Relaxed structures: I41/amd Sn(100) on Pm-3m PrCd(100)

5 cells of Sn(100) on 6 of PrCd(100), with [01-2] along [012]; the film is strained by +0.3% and −4.6% in the plane and +2.1% along its normal. The learned potential PET-MAD placed the film on the substrate, for up to three pairs of terminations. DFT then relaxed up to 6 Å on each side of the interface, with the rest of the substrate held and the rest of the film rigid, and the same atoms of each slab alone.

The interface (Cd18Pr18Sn40), relaxed in r2SCAN+rVV10:
76
Lattice="3.8496 7.6992 0 -7.6992 7.6992 0 0 0 34.56" pbc="T T F"
Cd -1.919 5.766 6.551
Cd 1.93 5.766 6.551
Cd -5.769 9.615 6.551
Cd -1.919 9.615 6.551
Cd 1.93 9.615 6.551
Cd -1.919 13.465 6.551
Pr 0.003 3.841 8.427
Pr -3.847 7.691 8.427
Pr 0.003 7.691 8.427
Pr -3.847 11.541 8.427
Pr 0.003 11.541 8.427
Pr -3.847 15.39 8.427
Cd -1.919 1.925 10.428
Cd -5.768 5.774 10.428
Cd -1.919 5.774 10.428
Cd 1.931 5.774 10.428
Cd -5.768 9.624 10.428
Cd -1.919 9.624 10.428
Pr -3.693 3.868 12.348
Pr -0.092 7.668 12.312
Pr -3.843 7.654 12.363
Pr 3.702 7.767 12.438
Pr -3.835 11.579 12.448
Pr 0.002 3.849 12.486
Cd -5.792 5.863 14.008
Cd -1.844 9.597 14.068
Cd -5.733 9.572 14.167
Cd -1.783 5.886 14.447
Cd 1.708 5.946 14.388
Cd 1.605 9.403 14.439
Pr -0.56 11.708 16.073
Pr -0.223 3.276 16.341
Pr -7.067 7.497 16.343
Pr -3.512 8.209 16.345
Pr -4.399 11.776 16.392
Pr 0.733 7.488 17.108
Sn -1.987 5.589 17.402
Sn 0.737 10.573 18.613
Sn -4.839 6.183 18.658
Sn -5.38 9.48 18.691
Sn -2.482 10.796 18.767
Sn -0.618 1.344 18.97
Sn 1.024 4.575 19.042
Sn -4.142 13.76 19.055
Sn -1.993 7.919 19.188
Sn 0.756 7.779 20.37
Sn -1.81 4.469 20.716
Sn -4.535 5.67 21.749
Sn -5.45 8.794 21.698
Sn -2.866 11.107 21.782
Sn 1.768 4.045 21.934
Sn -0.731 1.847 21.983
Sn -3.77 14.217 21.962
Sn -2.515 8.064 22.059
Sn 0.055 10.216 22.063
Sn -0.189 6.176 22.607
Sn -0.622 1.669 25.027
Sn 1.648 4.273 25.025
Sn -1.392 4.749 25.027
Sn -4.512 5.813 25.025
Sn 0.878 7.353 25.025
Sn -2.162 7.829 25.027
Sn -5.282 8.893 25.025
Sn 0.108 10.433 25.025
Sn -2.931 10.909 25.027
Sn -3.701 13.988 25.027
Sn -0.657 1.947 28.004
Sn 1.687 4.004 28.003
Sn -1.427 5.027 28.004
Sn -4.473 5.544 28.003
Sn 0.917 7.084 28.003
Sn -2.197 8.107 28.004
Sn -5.243 8.624 28.003
Sn 0.147 10.164 28.003
Sn -2.967 11.186 28.004
Sn -3.737 14.266 28.004

The strained slab of I41/amd Sn(100) alone (Sn40), relaxed in r2SCAN+rVV10:
40
Lattice="3.8496 7.6992 0 -7.6992 7.6992 0 0 0 22.4" pbc="T T F"
Sn -0.709 1.92 6.708
Sn 1.603 4.078 6.709
Sn -1.479 5 6.708
Sn -4.557 5.618 6.709
Sn 0.833 7.158 6.709
Sn -2.249 8.08 6.708
Sn -5.326 8.698 6.709
Sn 0.063 10.238 6.709
Sn -3.019 11.159 6.708
Sn -3.789 14.239 6.708
Sn -0.713 1.838 9.685
Sn 1.608 4.163 9.686
Sn -1.483 4.918 9.685
Sn -4.552 5.702 9.686
Sn 0.838 7.242 9.686
Sn -2.253 7.997 9.685
Sn -5.321 8.782 9.686
Sn 0.068 10.322 9.686
Sn -3.023 11.077 9.685
Sn -3.792 14.156 9.685
Sn -0.687 1.7 12.69
Sn 1.583 4.304 12.688
Sn -1.456 4.78 12.69
Sn -4.576 5.844 12.688
Sn 0.813 7.384 12.688
Sn -2.226 7.86 12.69
Sn -5.346 8.924 12.688
Sn 0.043 10.464 12.688
Sn -2.996 10.94 12.69
Sn -3.766 14.019 12.69
Sn -0.722 1.978 15.667
Sn 1.622 4.035 15.666
Sn -1.492 5.058 15.667
Sn -4.537 5.575 15.666
Sn 0.852 7.115 15.666
Sn -2.262 8.138 15.667
Sn -5.307 8.655 15.666
Sn 0.082 10.194 15.666
Sn -3.032 11.217 15.667
Sn -3.802 14.297 15.667

The interface (Cd18Pr18Sn40), relaxed in r2SCAN+rVV10:
76
Lattice="3.8496 7.6992 0 -7.6992 7.6992 0 0 0 34.56" pbc="T T F"
Pr 0 3.844 6.945
Pr -3.85 7.694 6.945
Pr 0 7.694 6.945
Pr -3.85 11.544 6.945
Pr 0 11.544 6.945
Pr -3.85 15.393 6.945
Cd -1.923 5.771 8.745
Cd 1.926 5.771 8.745
Cd -5.773 9.621 8.745
Cd -1.923 9.621 8.745
Cd 1.926 9.621 8.745
Cd -1.923 13.471 8.745
Pr -0.001 0.002 10.806
Pr -3.85 3.852 10.806
Pr -0.001 3.852 10.806
Pr -3.85 7.701 10.806
Pr -0.001 7.701 10.806
Pr -3.85 11.551 10.806
Cd 2.013 5.969 12.682
Cd -1.953 6.155 12.745
Cd -5.853 6.057 12.805
Cd -1.965 9.371 12.792
Cd 2.002 9.187 12.916
Cd -5.827 9.266 12.912
Pr -3.805 3.907 14.033
Pr -0.04 3.897 14.072
Pr -3.861 11.476 14.688
Pr 0.01 7.521 15.001
Pr -3.813 7.816 15.142
Pr -3.975 14.937 15.253
Cd -1.888 2.234 16.065
Cd -6.294 9.815 16.13
Cd -1.359 10.057 16.273
Cd -2.012 5.219 16.351
Cd -1.515 13.024 16.388
Cd 1.476 5.06 16.58
Sn -3.791 9.778 18.023
Sn -6.214 7.728 18.338
Sn 2.157 7.966 18.299
Sn -3.943 12.743 18.481
Sn -3.189 6.79 18.594
Sn -0.155 5.921 18.823
Sn -0.773 8.9 18.839
Sn -1.955 3.317 18.898
Sn 1.06 3.043 18.994
Sn -0.999 11.905 19.026
Sn -5.996 7.331 21.611
Sn 2.453 8.268 21.631
Sn -4.46 12.891 21.644
Sn -2.987 6.729 21.724
Sn -3.722 9.797 21.733
Sn -2.16 3.687 21.819
Sn 0.196 5.786 21.797
Sn -0.615 8.822 21.807
Sn 0.954 2.66 21.87
Sn -1.423 11.9 21.87
Sn 0.908 2.952 24.813
Sn -2.131 3.428 24.815
Sn 0.138 6.032 24.813
Sn -2.901 6.508 24.815
Sn -6.021 7.572 24.813
Sn 2.488 8.047 24.815
Sn -0.632 9.111 24.813
Sn -3.671 9.587 24.815
Sn -1.402 12.191 24.813
Sn -4.441 12.667 24.815
Sn 0.947 2.683 27.791
Sn -2.167 3.706 27.792
Sn 0.177 5.763 27.791
Sn -2.937 6.785 27.792
Sn -5.982 7.302 27.791
Sn 2.453 8.325 27.792
Sn -0.593 8.842 27.791
Sn -3.707 9.865 27.792
Sn -1.363 11.922 27.791
Sn -4.476 12.945 27.792
